Relaxed structures from a DFT study of a single Cu adatom at a B step (with a triangular microfacet), with Al in every second site of its edge, of Cu(111)

They can include metastable forms and reference structures, such as a clean host or a free molecule. Learned potentials proposed many of the starting structures, and made any amorphous part.

A clean slab (Al2Cu94), relaxed in r2SCAN+rVV10 with the first 48 atoms held:
96
Lattice="10.0709 0 0 0 11.8092 0 0 0 24.2" pbc="T T F"
Cu 0 4.294 2
Cu 2.518 4.294 2
Cu 5.035 4.294 2
Cu 7.553 4.294 2
Cu 1.259 6.441 2.38
Cu 3.777 6.441 2.38
Cu 6.294 6.441 2.38
Cu 8.812 6.441 2.38
Cu 0 8.588 2.759
Cu 2.518 8.588 2.759
Cu 5.035 8.588 2.759
Cu 7.553 8.588 2.759
Cu 1.259 10.736 3.139
Cu 3.777 10.736 3.139
Cu 6.294 10.736 3.139
Cu 8.812 10.736 3.139
Cu 0 1.074 3.518
Cu 2.518 1.074 3.518
Cu 5.035 1.074 3.518
Cu 7.553 1.074 3.518
Cu 1.259 3.221 3.898
Cu 3.777 3.221 3.898
Cu 6.294 3.221 3.898
Cu 8.812 3.221 3.898
Cu 0 5.368 4.277
Cu 2.518 5.368 4.277
Cu 5.035 5.368 4.277
Cu 7.553 5.368 4.277
Cu 1.259 7.515 4.657
Cu 3.777 7.515 4.657
Cu 6.294 7.515 4.657
Cu 8.812 7.515 4.657
Cu 0 9.662 5.037
Cu 2.518 9.662 5.037
Cu 5.035 9.662 5.037
Cu 7.553 9.662 5.037
Cu 1.259 0 5.416
Cu 3.777 0 5.416
Cu 6.294 0 5.416
Cu 8.812 0 5.416
Cu 0 2.147 5.796
Cu 2.518 2.147 5.796
Cu 5.035 2.147 5.796
Cu 7.553 2.147 5.796
Cu 1.259 4.294 6.175
Cu 3.777 4.294 6.175
Cu 6.294 4.294 6.175
Cu 8.812 4.294 6.175
Cu 0.001 6.457 6.547
Cu 2.517 6.457 6.547
Cu 5.037 6.457 6.547
Cu 7.552 6.457 6.547
Cu 1.259 8.586 6.932
Cu 3.777 8.585 6.932
Cu 6.294 8.586 6.932
Cu 8.812 8.585 6.932
Cu -0.001 10.724 7.307
Cu 2.518 10.724 7.307
Cu 5.035 10.724 7.307
Cu 7.554 10.724 7.307
Cu 1.259 1.067 7.677
Cu 3.777 1.065 7.674
Cu 6.294 1.067 7.677
Cu 8.812 1.065 7.674
Cu -0.001 3.219 8.063
Cu 2.518 3.219 8.063
Cu 5.035 3.219 8.063
Cu 7.554 3.219 8.063
Cu 1.259 5.38 8.409
Cu 3.777 5.378 8.396
Cu 6.294 5.38 8.409
Cu 8.812 5.378 8.396
Cu 2.519 7.567 8.868
Cu 5.034 7.567 8.868
Cu 7.554 7.567 8.868
Cu 10.07 7.567 8.868
Cu 1.259 9.687 9.208
Cu 3.777 9.685 9.216
Cu 6.294 9.687 9.208
Cu 8.812 9.685 9.216
Cu -0.001 0.006 9.56
Cu 2.519 0.006 9.56
Cu 5.035 0.006 9.56
Cu 7.554 0.006 9.56
Cu 1.259 2.132 9.931
Cu 3.777 2.136 9.928
Cu 6.294 2.132 9.931
Cu 8.812 2.136 9.928
Cu -0.001 4.262 10.313
Cu 2.518 4.262 10.313
Cu 5.035 4.262 10.313
Cu 7.554 4.262 10.313
Cu 1.259 6.376 10.64
Cu 6.294 6.376 10.64
Al 3.777 6.411 10.712
Al 8.812 6.411 10.712

A clean slab (Al2Cu94), relaxed in PBEsol with the first 48 atoms held:
96
Lattice="10.08 0 0 0 11.8198 0 0 0 24.2218" pbc="T T F"
Cu 0 4.298 2.002
Cu 2.52 4.298 2.002
Cu 5.04 4.298 2.002
Cu 7.56 4.298 2.002
Cu 1.26 6.447 2.382
Cu 3.78 6.447 2.382
Cu 6.3 6.447 2.382
Cu 8.82 6.447 2.382
Cu 0 8.596 2.762
Cu 2.52 8.596 2.762
Cu 5.04 8.596 2.762
Cu 7.56 8.596 2.762
Cu 1.26 10.745 3.142
Cu 3.78 10.745 3.142
Cu 6.3 10.745 3.142
Cu 8.82 10.745 3.142
Cu 0 1.075 3.521
Cu 2.52 1.075 3.521
Cu 5.04 1.075 3.521
Cu 7.56 1.075 3.521
Cu 1.26 3.224 3.901
Cu 3.78 3.224 3.901
Cu 6.3 3.224 3.901
Cu 8.82 3.224 3.901
Cu 0 5.373 4.281
Cu 2.52 5.373 4.281
Cu 5.04 5.373 4.281
Cu 7.56 5.373 4.281
Cu 1.26 7.522 4.661
Cu 3.78 7.522 4.661
Cu 6.3 7.522 4.661
Cu 8.82 7.522 4.661
Cu 0 9.671 5.041
Cu 2.52 9.671 5.041
Cu 5.04 9.671 5.041
Cu 7.56 9.671 5.041
Cu 1.26 0 5.421
Cu 3.78 0 5.421
Cu 6.3 0 5.421
Cu 8.82 0 5.421
Cu 0 2.149 5.801
Cu 2.52 2.149 5.801
Cu 5.04 2.149 5.801
Cu 7.56 2.149 5.801
Cu 1.26 4.298 6.181
Cu 3.78 4.298 6.181
Cu 6.3 4.298 6.181
Cu 8.82 4.298 6.181
Cu 0.001 6.464 6.553
Cu 2.519 6.464 6.553
Cu 5.041 6.464 6.553
Cu 7.559 6.464 6.553
Cu 1.26 8.594 6.938
Cu 3.78 8.593 6.939
Cu 6.3 8.594 6.938
Cu 8.82 8.593 6.939
Cu 0 10.735 7.311
Cu 2.52 10.735 7.311
Cu 5.04 10.735 7.311
Cu 7.56 10.735 7.311
Cu 1.26 1.068 7.682
Cu 3.78 1.067 7.68
Cu 6.3 1.068 7.682
Cu 8.82 1.067 7.68
Cu -0.001 3.222 8.068
Cu 2.521 3.222 8.068
Cu 5.039 3.222 8.068
Cu 7.561 3.222 8.068
Cu 1.26 5.385 8.414
Cu 3.78 5.383 8.4
Cu 6.3 5.385 8.414
Cu 8.82 5.383 8.4
Cu -0.001 7.576 8.878
Cu 2.521 7.576 8.878
Cu 5.039 7.576 8.878
Cu 7.561 7.576 8.878
Cu 1.26 9.698 9.213
Cu 3.78 9.696 9.22
Cu 6.3 9.698 9.213
Cu 8.82 9.696 9.22
Cu -0.001 0.006 9.565
Cu 2.521 0.006 9.565
Cu 5.039 0.006 9.565
Cu 7.561 0.006 9.565
Cu 1.26 2.132 9.936
Cu 3.78 2.136 9.934
Cu 6.3 2.132 9.936
Cu 8.82 2.136 9.934
Cu -0.001 4.261 10.318
Cu 2.52 4.261 10.318
Cu 5.04 4.261 10.318
Cu 7.56 4.261 10.318
Cu 1.26 6.373 10.645
Cu 6.3 6.373 10.645
Al 3.78 6.408 10.712
Al 8.82 6.408 10.712

A clean slab (Al2Cu94), relaxed in RPBE with the first 48 atoms held:
96
Lattice="10.3891 0 0 0 12.1823 0 0 0 24.9647" pbc="T T F"
Cu 0 4.43 2.063
Cu 2.597 4.43 2.063
Cu 5.194 4.43 2.063
Cu 7.792 4.43 2.063
Cu 1.299 6.645 2.455
Cu 3.896 6.645 2.455
Cu 6.493 6.645 2.455
Cu 9.091 6.645 2.455
Cu 0 8.86 2.846
Cu 2.597 8.86 2.846
Cu 5.194 8.86 2.846
Cu 7.792 8.86 2.846
Cu 1.299 11.075 3.238
Cu 3.896 11.075 3.238
Cu 6.493 11.075 3.238
Cu 9.091 11.075 3.238
Cu 0 1.107 3.629
Cu 2.597 1.107 3.629
Cu 5.194 1.107 3.629
Cu 7.792 1.107 3.629
Cu 1.299 3.322 4.021
Cu 3.896 3.322 4.021
Cu 6.493 3.322 4.021
Cu 9.091 3.322 4.021
Cu 0 5.537 4.413
Cu 2.597 5.537 4.413
Cu 5.194 5.537 4.413
Cu 7.792 5.537 4.413
Cu 1.299 7.752 4.804
Cu 3.896 7.752 4.804
Cu 6.493 7.752 4.804
Cu 9.091 7.752 4.804
Cu 0 9.967 5.196
Cu 2.597 9.967 5.196
Cu 5.194 9.967 5.196
Cu 7.792 9.967 5.196
Cu 1.299 0 5.587
Cu 3.896 0 5.587
Cu 6.493 0 5.587
Cu 9.091 0 5.587
Cu 0 2.215 5.979
Cu 2.597 2.215 5.979
Cu 5.194 2.215 5.979
Cu 7.792 2.215 5.979
Cu 1.299 4.43 6.37
Cu 3.896 4.43 6.37
Cu 6.493 4.43 6.37
Cu 9.091 4.43 6.37
Cu 0.002 6.662 6.75
Cu 2.595 6.662 6.75
Cu 5.197 6.662 6.75
Cu 7.79 6.662 6.75
Cu 1.299 8.855 7.151
Cu 3.896 8.855 7.15
Cu 6.493 8.855 7.151
Cu 9.091 8.855 7.15
Cu -0.001 11.066 7.529
Cu 2.598 11.066 7.529
Cu 5.194 11.066 7.529
Cu 7.793 11.066 7.529
Cu 1.299 1.104 7.915
Cu 3.896 1.103 7.912
Cu 6.493 1.104 7.915
Cu 9.091 1.103 7.912
Cu 0 3.325 8.315
Cu 2.597 3.325 8.315
Cu 5.194 3.325 8.315
Cu 7.792 3.325 8.315
Cu 3.896 5.548 8.645
Cu 9.091 5.548 8.645
Cu 1.299 5.558 8.676
Cu 6.493 5.558 8.676
Cu 2.6 7.808 9.157
Cu 5.192 7.808 9.157
Cu 7.794 7.808 9.157
Cu 10.387 7.808 9.157
Cu 1.299 10 9.485
Cu 3.896 9.998 9.494
Cu 6.493 10 9.485
Cu 9.091 9.998 9.494
Cu -0.001 0.01 9.854
Cu 2.598 0.01 9.854
Cu 5.194 0.01 9.854
Cu 7.793 0.01 9.854
Cu 1.299 2.203 10.239
Cu 3.896 2.206 10.236
Cu 6.493 2.203 10.239
Cu 9.091 2.206 10.236
Cu 2.599 4.397 10.638
Cu 5.192 4.397 10.638
Cu 7.794 4.397 10.638
Cu 10.387 4.397 10.638
Cu 1.299 6.572 10.99
Al 3.896 6.582 11.001
Cu 6.493 6.572 10.99
Al 9.091 6.582 11.001
